Relaxed structures: Pm-3m TbHg(110) on C2/m Lu2Si2O7(110)

5 cells of TbHg(110) on 4 of Lu2Si2O7(110), with [1-1-2] along [001]; the film is strained by +4.2% and +2.1% in the plane and −2.3% along its normal. The learned potential PET-MAD placed the film on the substrate, for up to three pairs of terminations. DFT then relaxed up to 6 Å on each side of the interface, with the rest of the substrate held and the rest of the film rigid, and the same atoms of each slab alone.

The interface (25 Hg, 32 Lu, 112 O, 32 Si and 25 Tb atoms), relaxed in r2SCAN+rVV10:
226
Lattice="-9.3987 0 0 -3.2907 -10.9192 0 0 0 46.08" pbc="T T F"
O -8.382 -8.24 6.721
O -3.683 -8.24 6.721
O -9.086 -2.78 6.721
O -4.387 -2.78 6.721
O -9.932 -10.554 6.976
O -5.233 -10.554 6.976
O -10.637 -5.094 6.976
O -5.937 -5.094 6.976
Lu -6.888 -6.922 7.377
Lu -2.188 -6.922 7.377
Lu -7.592 -1.463 7.377
Lu -2.893 -1.463 7.377
Si -9.225 -9.268 7.635
Si -4.526 -9.268 7.635
Si -9.929 -3.809 7.635
Si -5.23 -3.809 7.635
O -10.343 -8.287 8.396
O -5.644 -8.287 8.396
O -6.348 -2.828 8.396
O -1.648 -2.828 8.396
O -8.268 -9.795 8.885
O -3.568 -9.795 8.885
O -8.972 -4.335 8.885
O -4.272 -4.335 8.885
O -7.577 -6.572 9.327
O -2.878 -6.572 9.327
O -8.282 -1.112 9.327
O -3.582 -1.112 9.327
Si -12.449 -10.835 10.019
Si -7.75 -10.835 10.019
Si -8.454 -5.375 10.019
Si -3.755 -5.375 10.019
Lu -10.831 -7.928 10.486
Lu -6.132 -7.928 10.486
Lu -6.837 -2.468 10.486
Lu -2.137 -2.468 10.486
O -9.697 -6.052 10.812
O -4.997 -6.052 10.812
O -5.702 -0.593 10.812
O -1.002 -0.593 10.812
O -11.541 -9.92 11.015
O -6.842 -9.92 11.015
O -7.546 -4.461 11.015
O -2.847 -4.461 11.015
O -9.408 -8.656 12.097
O -4.709 -8.656 12.097
O -7.274 -6.996 12.116
O -2.574 -6.996 12.116
O -10.113 -3.196 12.097
O -5.413 -3.196 12.097
O -7.978 -1.536 12.116
O -3.279 -1.536 12.116
Lu -10.103 -10.664 12.533
Lu -5.404 -10.664 12.533
Lu -10.807 -5.204 12.533
Lu -6.108 -5.204 12.533
Si -8.481 -7.646 12.981
Si -3.782 -7.646 12.981
Si -9.185 -2.186 12.981
Si -4.486 -2.186 12.981
O -9.408 -6.513 13.703
O -4.709 -6.513 13.703
O -5.413 -1.054 13.703
O -0.714 -1.054 13.703
O -7.753 -8.517 14.143
O -3.054 -8.517 14.143
O -8.458 -3.057 14.143
O -3.758 -3.057 14.143
O -10.798 -10.521 14.583
O -6.098 -10.521 14.583
O -6.803 -5.061 14.583
O -2.103 -5.061 14.583
Si -11.725 -9.388 15.305
Si -7.026 -9.388 15.305
Si -7.73 -3.929 15.305
Si -3.031 -3.929 15.305
Lu -10.103 -6.37 15.754
Lu -5.404 -6.37 15.754
Lu -6.108 -0.91 15.754
Lu -1.409 -0.91 15.754
O -8.233 -10.038 16.171
O -3.534 -10.038 16.171
O -10.798 -8.378 16.19
O -6.098 -8.378 16.19
O -8.938 -4.578 16.171
O -4.238 -4.578 16.171
O -6.803 -2.919 16.19
O -2.103 -2.919 16.19
O -8.704 -7.127 17.338
O -4.005 -7.127 17.338
O -9.408 -1.667 17.338
O -4.709 -1.667 17.338
O -6.569 -5.467 17.357
O -1.87 -5.467 17.357
O -7.274 -0.008 17.357
O -2.574 -0.008 17.357
Lu -9.399 -9.135 17.774
Lu -4.699 -9.135 17.774
Lu -10.103 -3.676 17.774
Lu -5.404 -3.676 17.774
Si -7.777 -6.117 18.223
Si -3.078 -6.117 18.223
Si -8.481 -0.657 18.223
Si -3.782 -0.657 18.223
O -8 -10.444 18.945
O -3.3 -10.444 18.945
O -8.704 -4.984 18.945
O -4.005 -4.984 18.945
O -7.049 -6.988 19.385
O -2.35 -6.988 19.385
O -7.753 -1.529 19.385
O -3.054 -1.529 19.385
O -10.093 -8.992 19.824
O -5.394 -8.992 19.824
O -6.098 -3.532 19.824
O -1.399 -3.532 19.824
Si -11.021 -7.86 20.546
Si -6.321 -7.86 20.546
Si -7.026 -2.4 20.546
Si -2.326 -2.4 20.546
Lu -8.694 -10.301 20.995
Lu -3.995 -10.301 20.995
Lu -9.399 -4.841 20.995
Lu -4.699 -4.841 20.995
O -7.529 -8.509 21.412
O -2.829 -8.509 21.412
O -10.093 -6.85 21.431
O -5.394 -6.85 21.431
O -8.233 -3.05 21.412
O -3.534 -3.05 21.412
O -6.098 -1.39 21.431
O -1.399 -1.39 21.431
O -3.315 -5.578 22.378
O -7.987 -5.581 22.493
O -8.664 -0.141 22.547
O -4.018 -0.105 22.499
O -5.824 -3.905 22.616
O -9.827 -9.416 22.687
O -5.111 -9.417 22.692
O -10.515 -4.024 22.721
Lu -8.671 -7.595 23.003
Lu -3.881 -7.586 23.044
Lu -9.36 -2.147 22.96
Lu -4.639 -2.139 23.047
Si -2.408 -4.72 23.418
Si -7.043 -4.616 23.406
Si -11.027 -10.132 23.525
Si -6.392 -10.066 23.451
O -7.259 -8.922 24.238
O -3.255 -3.598 24.249
O -7.91 -3.479 24.183
O -11.948 -9.027 24.296
O -2.013 -6.068 24.302
O -6.327 -5.682 24.41
O -2.565 -0.283 24.507
O -7.041 -0.206 24.626
O -9.806 -1.71 24.993
O -4.525 -7.428 25.125
O -9.243 -7.266 25.106
O -5.114 -1.884 25.189
Si -10.455 -6.279 25.62
Si -5.523 -6.272 25.675
Si -1.582 -0.815 25.663
Si -6.186 -0.835 25.871
O -9.987 -4.823 26.04
Lu -8.769 -3.194 26.123
Lu -3.271 -8.723 26.328
Lu -7.941 -8.461 26.265
Lu -3.862 -3.196 26.336
O -4.765 -5.125 26.543
O -4.311 -10.555 26.602
O -8.659 -10.55 26.64
O -11.316 -7.069 26.747
O -6.58 -6.897 26.715
O -2.328 -1.79 26.717
O -7.209 -1.743 26.771
Tb -5.718 -5.664 28.612
Tb -1.52 -0.824 28.678
Tb -8.348 -10.464 28.945
Hg -11.314 -10.117 28.898
Tb -11.14 -6.932 28.987
Tb -7.431 -2.214 28.989
Hg -9.994 -3.897 29.068
Hg -4.442 -8.45 29.221
Hg -8.162 -7.46 29.236
Hg -4.492 -2.599 29.228
Tb -2.703 -3.604 31.417
Hg -2.915 -0.22 31.431
Tb -8.911 -5.472 31.517
Hg -5.931 -4.321 31.509
Tb -3.057 -9.985 31.649
Hg -9.432 -8.873 31.622
Tb -6.173 -7.859 31.632
Hg -9.228 -2.177 31.635
Hg -3.23 -6.745 31.683
Tb -5.949 -1.181 31.811
Tb -7.77 -9.866 34.133
Hg -4.622 -8.774 34.133
Tb -10.872 -7.682 34.133
Hg -7.723 -6.59 34.133
Tb -4.574 -5.498 34.133
Hg -1.426 -4.407 34.133
Tb -7.676 -3.315 34.133
Hg -4.527 -2.223 34.133
Tb -1.378 -1.131 34.133
Hg -7.628 -0.039 34.133
Tb -3.069 -9.873 36.686
Hg -9.33 -8.768 36.703
Tb -6.17 -7.689 36.686
Hg -3.033 -6.585 36.703
Tb -9.272 -5.505 36.686
Hg -6.134 -4.401 36.703
Tb -2.974 -3.321 36.686
Hg -9.235 -2.217 36.703
Tb -6.076 -1.138 36.686
Hg -2.938 -0.033 36.703
Tb -7.776 -9.864 39.183
Hg -4.627 -8.773 39.232
Tb -10.878 -7.681 39.183
Hg -7.728 -6.589 39.232
Tb -4.58 -5.497 39.183
Hg -1.431 -4.405 39.232
Tb -7.682 -3.313 39.183
Hg -4.532 -2.221 39.232
Tb -1.384 -1.129 39.183
Hg -7.633 -0.037 39.232

The strained slab of Pm-3m TbHg(110) alone (25 Hg and 25 Tb atoms), relaxed in r2SCAN+rVV10:
50
Lattice="-9.3987 0 0 -3.2907 -10.9192 0 0 0 24" pbc="T T F"
Hg -4.628 -8.82 7.04
Hg -7.729 -6.636 7.042
Hg -1.433 -4.452 7.042
Hg -4.534 -2.267 7.04
Hg -7.636 -0.085 7.039
Tb -7.78 -9.909 7.052
Tb -10.88 -7.725 7.052
Tb -4.583 -5.541 7.051
Tb -7.689 -3.363 7.051
Tb -1.39 -1.177 7.052
Tb -3.079 -9.916 9.509
Hg -9.336 -8.826 9.468
Tb -6.18 -7.73 9.509
Hg -3.039 -6.641 9.467
Tb -9.28 -5.548 9.511
Hg -6.133 -4.448 9.466
Tb -2.981 -3.365 9.512
Hg -9.236 -2.266 9.467
Tb -6.084 -1.18 9.509
Hg -2.942 -0.085 9.467
Tb -7.78 -9.914 12.013
Hg -4.631 -8.822 12.013
Tb -10.882 -7.73 12.013
Hg -7.733 -6.638 12.013
Tb -4.584 -5.546 12.013
Hg -1.435 -4.454 12.013
Tb -7.686 -3.362 12.013
Hg -4.537 -2.27 12.013
Tb -1.388 -1.178 12.013
Hg -7.638 -0.086 12.013
Tb -3.079 -9.92 14.566
Hg -9.34 -8.816 14.583
Tb -6.18 -7.737 14.566
Hg -3.043 -6.632 14.583
Tb -9.282 -5.553 14.566
Hg -6.144 -4.448 14.583
Tb -2.984 -3.369 14.566
Hg -9.245 -2.264 14.583
Tb -6.086 -1.185 14.566
Hg -2.948 -0.08 14.583
Tb -7.786 -9.912 17.063
Hg -4.637 -8.82 17.113
Tb -10.888 -7.728 17.063
Hg -7.738 -6.636 17.113
Tb -4.59 -5.544 17.063
Hg -1.441 -4.452 17.113
Tb -7.692 -3.36 17.063
Hg -4.542 -2.269 17.113
Tb -1.394 -1.176 17.063
Hg -7.643 -0.085 17.113
